Relaxed point defects in GeI2Ba3 (C2/m)

Each is one defect in a periodic cell, named by the atoms that it adds and removes. Nearby atoms may have rearranged, and its site needn't be the most stable one. Unless it was free, the lattice is the bulk crystal's, which may come from another functional.

Ba in place of one Ge atom (Ba25Ge7I16, charge -1, atomic moments summing to 0.4 μB), relaxed in r2SCAN:
48
Lattice="-7.2258 -7.4734 8.2961 -7.2258 7.4734 8.2961 -10.0608 -7.4734 -8.3581" pbc="T T T"
I -7.138 -5.151 -4.166
I -11.475 -7.541 -4.138
Ba -10.215 -4.739 -1.904
Ba -14.555 -2.706 -1.892
Ba -14.173 -7.511 -1.835
Ba -5.873 -2.753 -1.802
Ge -13.021 -10.02 -0.073
Ge -12.962 -4.986 -0.124
I -12.916 -0.03 -0.069
I -8.633 -7.456 -0.03
Ge -8.644 -2.538 -0.045
Ba -11.79 -7.468 1.665
Ba -15.681 -4.759 1.696
Ba -11.391 -2.761 1.717
Ba -7.477 -0.007 1.697
Ba -7.066 -4.729 1.824
Ba -16.035 -0.1 1.761
Ba -15.63 -9.987 1.875
I -5.693 -2.246 4.036
I -10.201 0.083 4.024
I -14.346 -7.439 4.138
I -10.135 -5.156 4.082
I -18.647 -5.137 4.056
I -14.391 -2.373 4.104
I -18.788 -9.725 4.16
I -5.899 2.316 4.192
Ba -8.903 -2.425 6.238
Ba -21.593 -4.775 6.268
Ba -8.476 -7.639 6.387
Ba -17.437 -2.749 6.438
Ba -17.017 -7.485 6.503
Ba -13.063 -4.786 6.466
Ba -12.723 -0.001 6.546
Ba -8.838 2.705 6.495
Ge -15.847 -4.949 8.246
Ba -7.387 -4.803 8.24
I -11.562 -7.48 8.271
Ge -11.426 -2.585 8.259
I -7.215 0.067 8.272
Ge -11.543 2.475 8.327
Ge -7.229 4.988 8.271
Ba -18.672 -4.772 10.004
Ba -10.308 -0.037 10.033
Ba -14.279 -2.75 10.064
Ba -9.938 4.771 10.086
Ba -10.226 -4.762 10.32
I -13.005 -0.075 12.347
I -17.351 -2.393 12.368

Ba in place of one Ge atom (Ba25Ge7I16, charge +5, atomic moments summing to 0.2 μB), relaxed in r2SCAN:
48
Lattice="-7.2258 -7.4734 8.2961 -7.2258 7.4734 8.2961 -10.0608 -7.4734 -8.3581" pbc="T T T"
I -11.477 -7.55 -4.261
I -7.212 -5.639 -4.038
Ba -14.18 -7.476 -1.961
Ba -14.678 -2.752 -1.987
Ba -10.184 -4.755 -1.93
Ba -5.845 -2.873 -1.517
Ge -13.015 -4.972 -0.27
Ge -13.446 -10.143 0.045
I -8.707 -7.513 0.026
Ge -8.671 -2.553 -0.02
Ba -16.612 -10.594 0.094
I -4.337 -0.022 0.097
Ba -11.85 -7.322 1.548
Ba -15.763 -4.803 1.518
Ba -11.491 -2.798 1.649
Ba -16.004 -0.283 1.733
Ba -7.571 -0.047 1.777
Ba -7.144 -4.804 1.885
Ba -14.326 -10.007 3.126
I -17.907 -10.007 3.429
I -18.51 -5.184 4.014
I -10.375 0.123 4.024
I -14.343 -6.844 4.101
I -10.21 -5.24 4.057
I -14.436 -2.46 4.101
I -5.906 2.241 4.122
I -6.07 -2.582 4.55
Ba -9.385 -2.488 6.018
Ba -21.292 -4.983 6.07
Ba -8.577 -7.57 6.411
Ba -9.022 2.796 6.398
Ba -16.938 -7.522 6.459
Ba -17.37 -2.734 6.462
Ba -13.14 -4.753 6.593
Ba -12.797 -0.044 6.706
I -7.419 0.101 7.879
I -20.199 -7.583 8.089
Ge -7.329 5.054 8.178
Ge -15.941 -4.964 8.279
Ge -11.418 -2.626 8.416
Ge -11.553 2.402 8.47
Ba -18.647 -4.899 9.943
Ba -14.365 -2.754 10.127
Ba -10.269 -0.057 10.12
Ba -9.943 4.71 10.133
Ba -10.227 -4.842 10.308
I -17.808 -2.309 12.358
I -13.048 -0.027 12.45
